Relaxed structures from a DFT study of AlClI adsorbed on Al/Sc-terminated Al3Sc(111)

They can include metastable forms and reference structures, such as a clean host or a free molecule. Learned potentials proposed many of the starting structures, and made any amorphous part.

A slab (Al49ClISc16), relaxed in rev-vdW-DF2 with the first 32 atoms held:
67
Lattice="11.5808 0 0 -5.7904 10.0292 0 0 0 25" pbc="T T F"
Sc 0 0 6
Al 2.895 0 6
Sc 5.79 0 6
Al 8.686 0 6
Al -1.448 2.507 6
Al 1.448 2.507 6
Al 4.343 2.507 6
Al 7.238 2.507 6
Sc -2.895 5.015 6
Al 0 5.015 6
Sc 2.895 5.015 6
Al 5.79 5.015 6
Al -4.343 7.522 6
Al -1.448 7.522 6
Al 1.448 7.522 6
Al 4.343 7.522 6
Al 1.448 0.836 8.364
Al 4.343 0.836 8.364
Al 7.238 0.836 8.364
Al 10.133 0.836 8.364
Sc 0 3.343 8.364
Al 2.895 3.343 8.364
Sc 5.79 3.343 8.364
Al 8.686 3.343 8.364
Al -1.448 5.85 8.364
Al 1.448 5.85 8.364
Al 4.343 5.85 8.364
Al 7.238 5.85 8.364
Sc -2.895 8.358 8.364
Al 0 8.358 8.364
Sc 2.895 8.358 8.364
Al 5.79 8.358 8.364
Sc 2.888 1.672 10.701
Sc 8.682 1.692 10.706
Al -1.448 4.169 10.746
Al -2.918 6.706 10.749
Sc -0.003 6.685 10.732
Al 2.92 6.677 10.734
Sc 5.792 6.688 10.697
Al 1.441 9.228 10.749
Al -0.004 1.72 10.772
Al 5.78 1.685 10.818
Al 1.439 4.167 10.777
Al 4.344 4.173 10.811
Al 7.189 4.16 10.775
Al -4.319 9.18 10.771
Al -1.47 9.191 10.812
Al 4.296 9.18 10.783
Al 1.62 7.657 12.943
Sc 0.004 0.019 13.052
Al -0.088 4.955 13.109
Sc 8.648 5.005 13.064
Al 2.855 0.007 13.208
Al 8.736 0.044 13.23
Al 1.426 2.514 13.242
Al 7.205 2.532 13.248
Sc 2.831 5.068 13.212
Al -1.608 7.512 13.209
Al 7.209 7.542 13.227
Al 4.378 7.557 13.23
Al -1.441 2.531 13.268
Al 4.328 2.553 13.255
Al 5.75 5.007 13.25
Sc 0.011 10.01 13.259
Al 0.145 7.707 15.105
Cl 0.132 9.692 16.086
I 1.641 5.798 16.151

A slab (Al49ClISc16), relaxed in rev-vdW-DF2 with the first 32 atoms held:
67
Lattice="11.5808 0 0 -5.7904 10.0292 0 0 0 25" pbc="T T F"
Sc 0 0 6
Al 2.895 0 6
Sc 5.79 0 6
Al 8.686 0 6
Al -1.448 2.507 6
Al 1.448 2.507 6
Al 4.343 2.507 6
Al 7.238 2.507 6
Sc -2.895 5.015 6
Al 0 5.015 6
Sc 2.895 5.015 6
Al 5.79 5.015 6
Al -4.343 7.522 6
Al -1.448 7.522 6
Al 1.448 7.522 6
Al 4.343 7.522 6
Al 1.448 0.836 8.364
Al 4.343 0.836 8.364
Al 7.238 0.836 8.364
Al 10.133 0.836 8.364
Sc 0 3.343 8.364
Al 2.895 3.343 8.364
Sc 5.79 3.343 8.364
Al 8.686 3.343 8.364
Al -1.448 5.85 8.364
Al 1.448 5.85 8.364
Al 4.343 5.85 8.364
Al 7.238 5.85 8.364
Sc -2.895 8.358 8.364
Al 0 8.358 8.364
Sc 2.895 8.358 8.364
Al 5.79 8.358 8.364
Sc 2.887 1.676 10.708
Sc 8.688 1.668 10.712
Al 4.346 4.159 10.747
Sc 0.005 6.686 10.712
Sc 5.79 6.686 10.722
Al -4.324 9.2 10.747
Al -0.005 1.71 10.773
Al 5.788 1.706 10.767
Al -1.453 4.182 10.795
Al 1.412 4.164 10.773
Al 7.223 4.168 10.797
Al -2.893 6.705 10.797
Al 2.896 6.717 10.77
Al -1.479 9.179 10.767
Al 1.479 9.175 10.763
Al 4.317 9.177 10.77
Sc 0.005 0.001 13.07
Al 5.738 4.905 13.143
Sc 2.897 5.01 13.07
Al -4.275 7.622 13.143
Sc 0.01 10.023 13.051
Al 2.907 0 13.234
Al -1.397 2.505 13.194
Al 4.348 2.497 13.234
Al 7.21 2.457 13.201
Al 0.027 4.972 13.194
Sc 8.669 5.024 13.243
Al 4.347 7.52 13.223
Al -1.418 7.571 13.201
Al 1.438 2.513 13.271
Al 1.479 7.538 13.258
Al 2.897 9.994 13.258
Al 6.778 6.115 15.267
I -2.649 4.871 16.239
Cl 5.592 6.795 16.895

A slab (Al49ClISc16), relaxed in rev-vdW-DF2 with the first 32 atoms held:
67
Lattice="11.5808 0 0 -5.7904 10.0292 0 0 0 25" pbc="T T F"
Sc 0 0 6
Al 2.895 0 6
Sc 5.79 0 6
Al 8.686 0 6
Al -1.448 2.507 6
Al 1.448 2.507 6
Al 4.343 2.507 6
Al 7.238 2.507 6
Sc -2.895 5.015 6
Al 0 5.015 6
Sc 2.895 5.015 6
Al 5.79 5.015 6
Al -4.343 7.522 6
Al -1.448 7.522 6
Al 1.448 7.522 6
Al 4.343 7.522 6
Al 1.448 0.836 8.364
Al 4.343 0.836 8.364
Al 7.238 0.836 8.364
Al 10.133 0.836 8.364
Sc 0 3.343 8.364
Al 2.895 3.343 8.364
Sc 5.79 3.343 8.364
Al 8.686 3.343 8.364
Al -1.448 5.85 8.364
Al 1.448 5.85 8.364
Al 4.343 5.85 8.364
Al 7.238 5.85 8.364
Sc -2.895 8.358 8.364
Al 0 8.358 8.364
Sc 2.895 8.358 8.364
Al 5.79 8.358 8.364
Sc 2.89 1.678 10.721
Sc 8.682 1.677 10.718
Sc 0.004 6.686 10.714
Sc 5.781 6.689 10.712
Al -0.006 1.718 10.771
Al 5.788 1.715 10.768
Al -1.451 4.181 10.775
Al 1.416 4.163 10.768
Al 4.364 4.166 10.762
Al 7.228 4.178 10.779
Al -2.898 6.726 10.815
Al 2.894 6.724 10.769
Al -4.327 9.197 10.755
Al -1.472 9.195 10.755
Al 1.471 9.184 10.76
Al 4.31 9.181 10.765
Sc 5.792 0.005 13.06
Sc 11.577 0.003 13.066
Sc 2.892 5.011 13.059
Al -1.401 2.503 13.191
Al 7.189 2.496 13.199
Sc -2.898 5.032 13.209
Al 0.035 4.954 13.176
Al 5.745 4.961 13.175
Al -1.314 7.52 13.183
Al 4.301 7.541 13.239
Al 7.112 7.524 13.168
Al 1.492 7.553 13.226
Al -2.902 9.981 13.208
Al 1.438 2.51 13.271
Al 4.354 2.517 13.256
Al 2.888 10.017 13.26
Al -2.906 7.145 15.253
I 8.695 4.654 16.211
Cl -2.915 8.489 16.897

A slab (Al49ClISc16), relaxed in rev-vdW-DF2 with the first 32 atoms held:
67
Lattice="11.5808 0 0 -5.7904 10.0292 0 0 0 25" pbc="T T F"
Sc 0 0 6
Al 2.895 0 6
Sc 5.79 0 6
Al 8.686 0 6
Al -1.448 2.507 6
Al 1.448 2.507 6
Al 4.343 2.507 6
Al 7.238 2.507 6
Sc -2.895 5.015 6
Al 0 5.015 6
Sc 2.895 5.015 6
Al 5.79 5.015 6
Al -4.343 7.522 6
Al -1.448 7.522 6
Al 1.448 7.522 6
Al 4.343 7.522 6
Al 1.448 0.836 8.364
Al 4.343 0.836 8.364
Al 7.238 0.836 8.364
Al 10.133 0.836 8.364
Sc 0 3.343 8.364
Al 2.895 3.343 8.364
Sc 5.79 3.343 8.364
Al 8.686 3.343 8.364
Al -1.448 5.85 8.364
Al 1.448 5.85 8.364
Al 4.343 5.85 8.364
Al 7.238 5.85 8.364
Sc -2.895 8.358 8.364
Al 0 8.358 8.364
Sc 2.895 8.358 8.364
Al 5.79 8.358 8.364
Sc 2.894 1.679 10.712
Sc 8.684 1.672 10.72
Sc -0.001 6.687 10.721
Sc 5.783 6.683 10.712
Al -0.003 1.68 10.781
Al 5.789 1.706 10.762
Al -1.42 4.161 10.761
Al 1.413 4.164 10.768
Al 4.369 4.164 10.766
Al 7.208 4.162 10.762
Al -2.889 6.707 10.754
Al 2.891 6.723 10.768
Al -4.315 9.178 10.817
Al -1.462 9.178 10.754
Al 1.477 9.179 10.761
Al 4.334 9.192 10.781
Sc 5.792 0.003 13.058
Sc 2.886 5.02 13.056
Sc 8.683 5.012 13.058
Al 2.949 0.112 13.176
Al 4.376 2.54 13.235
Al -1.433 2.563 13.19
Al 1.424 2.571 13.191
Al 5.778 4.97 13.235
Al 7.168 7.42 13.176
Al -1.486 7.544 13.216
Al 4.276 7.51 13.191
Sc -5.778 10.022 13.212
Al 2.854 9.988 13.19
Al 7.231 2.511 13.268
Al -0.013 4.999 13.254
Al 1.455 7.541 13.254
Al -3.959 8.972 15.257
I 11.258 0.187 16.217
Cl -2.787 8.294 16.893

A slab (Al49ClISc16), relaxed in rev-vdW-DF2 with the first 32 atoms held:
67
Lattice="11.5808 0 0 -5.7904 10.0292 0 0 0 25" pbc="T T F"
Sc 0 0 6
Al 2.895 0 6
Sc 5.79 0 6
Al 8.686 0 6
Al -1.448 2.507 6
Al 1.448 2.507 6
Al 4.343 2.507 6
Al 7.238 2.507 6
Sc -2.895 5.015 6
Al 0 5.015 6
Sc 2.895 5.015 6
Al 5.79 5.015 6
Al -4.343 7.522 6
Al -1.448 7.522 6
Al 1.448 7.522 6
Al 4.343 7.522 6
Al 1.448 0.836 8.364
Al 4.343 0.836 8.364
Al 7.238 0.836 8.364
Al 10.133 0.836 8.364
Sc 0 3.343 8.364
Al 2.895 3.343 8.364
Sc 5.79 3.343 8.364
Al 8.686 3.343 8.364
Al -1.448 5.85 8.364
Al 1.448 5.85 8.364
Al 4.343 5.85 8.364
Al 7.238 5.85 8.364
Sc -2.895 8.358 8.364
Al 0 8.358 8.364
Sc 2.895 8.358 8.364
Al 5.79 8.358 8.364
Sc 2.886 1.674 10.711
Sc 8.688 1.671 10.713
Sc -0.004 6.688 10.71
Sc 5.786 6.695 10.716
Al -0.002 1.71 10.769
Al 5.788 1.708 10.815
Al -1.426 4.17 10.758
Al 1.416 4.167 10.764
Al 4.36 4.183 10.757
Al 7.211 4.181 10.757
Al -2.896 6.733 10.772
Al 2.888 6.735 10.777
Al -4.321 9.182 10.762
Al -1.456 9.189 10.787
Al 1.444 9.192 10.784
Al 4.309 9.178 10.769
Sc -2.891 5.023 13.062
Sc 2.889 5.022 13.07
Sc 5.787 10.026 13.059
Sc 5.787 0.021 13.239
Al -1.403 2.54 13.223
Al 1.405 2.527 13.238
Al 4.218 2.519 13.16
Al 7.371 2.515 13.176
Al -0.008 5.002 13.25
Al 5.784 4.977 13.203
Al -1.481 7.515 13.217
Al 1.478 7.523 13.211
Al -2.94 9.976 13.178
Al 2.928 9.97 13.178
Al -4.331 7.533 13.25
Al 4.332 7.526 13.266
Al 5.779 2.164 15.238
Cl 5.787 0.016 15.905
I 5.77 3.742 17.185
